Relaxed point defects in Zn6S5 (I-4m2)

Each is one defect in a periodic cell, named by the atoms that it adds and removes. Nearby atoms may have rearranged, and its site needn't be the most stable one. Unless it was free, the lattice is the bulk crystal's, which may come from another functional.

One Zn vacancy (S45Zn53), relaxed in r2SCAN:
98
Lattice="11.3449 0 0 0 11.3449 0 -17.0173 -17.0173 16.0866" pbc="T T T"
S 0 0.01 0.014
S 0 3.771 0.014
S 0 7.563 0.002
Zn 0 1.891 1.404
Zn 3.757 1.891 1.381
Zn 7.588 1.891 1.381
Zn 0 5.672 1.372
Zn 3.771 5.668 1.359
Zn 7.574 5.668 1.359
Zn 0 9.454 1.372
Zn 3.771 9.459 1.359
Zn 7.574 9.459 1.359
S -1.892 -1.881 2.71
S 1.892 -1.881 2.71
S 5.672 -1.899 2.694
S -1.886 1.891 2.747
S 1.886 1.891 2.747
S 5.672 1.891 2.7
S -1.892 5.662 2.71
S 1.892 5.662 2.71
S 5.672 5.681 2.694
Zn -1.878 -3.782 4.047
Zn 1.878 -3.782 4.047
Zn 5.672 -0.007 4.041
Zn 5.672 3.789 4.041
Zn 5.672 -3.782 4.064
Zn -1.779 -0.009 4.128
Zn 1.779 -0.009 4.128
Zn -1.779 3.791 4.128
Zn 1.779 3.791 4.128
S -3.777 -3.782 5.428
S 0 -3.782 5.415
S 3.777 -3.782 5.428
S -3.777 -0.02 5.398
S 3.777 -0.02 5.398
S -3.777 3.802 5.398
S 3.777 3.802 5.398
S 0 0.054 5.55
S 0 3.727 5.55
Zn -3.785 1.891 6.721
Zn 3.785 1.891 6.721
Zn -3.782 -5.679 6.833
Zn 0 -5.696 6.784
Zn 3.782 -5.679 6.833
Zn -3.782 -1.884 6.833
Zn 0 -1.867 6.784
Zn 3.782 -1.884 6.833
Zn -7.387 -9.454 9.053
Zn -3.958 -9.454 9.053
Zn 0 -5.58 9.14
Zn 0 -1.984 9.14
Zn -7.56 -5.67 9.185
Zn -3.785 -5.67 9.185
Zn -7.56 -1.893 9.185
Zn -3.785 -1.893 9.185
Zn 0 -9.454 10.196
S -9.454 -5.666 10.617
S -5.672 -5.666 10.624
S -1.89 -5.666 10.617
S -9.454 -1.898 10.617
S -5.672 -1.897 10.624
S -1.89 -1.898 10.617
S -9.26 -9.454 10.672
S -5.672 -9.454 10.658
S -2.085 -9.454 10.672
Zn -5.672 -11.38 12.007
Zn -5.672 -7.528 12.007
Zn -9.446 -3.782 12
Zn -5.672 -3.782 12.006
Zn -1.899 -3.782 12
Zn -9.408 -11.436 12.055
Zn -1.936 -11.436 12.055
Zn -9.408 -7.472 12.055
Zn -1.936 -7.472 12.055
S -11.345 -11.34 13.34
S -11.345 -7.568 13.34
S -11.345 -3.782 13.347
S -7.54 -11.354 13.388
S -3.805 -11.354 13.388
S -7.54 -7.554 13.388
S -3.805 -7.554 13.388
S -7.561 -3.782 13.36
S -3.783 -3.782 13.36
Zn -15.137 -13.256 14.749
Zn -7.553 -13.256 14.749
Zn -11.345 -13.249 14.728
Zn -15.132 -9.454 14.745
Zn -11.345 -9.454 14.731
Zn -7.558 -9.454 14.745
Zn -15.137 -5.652 14.749
Zn -11.345 -5.659 14.728
Zn -7.553 -5.652 14.749
S -13.234 -13.241 16.078
S -9.456 -13.241 16.078
S -13.234 -9.454 16.075
S -9.456 -9.454 16.075
S -13.234 -5.667 16.078
S -9.456 -5.667 16.078
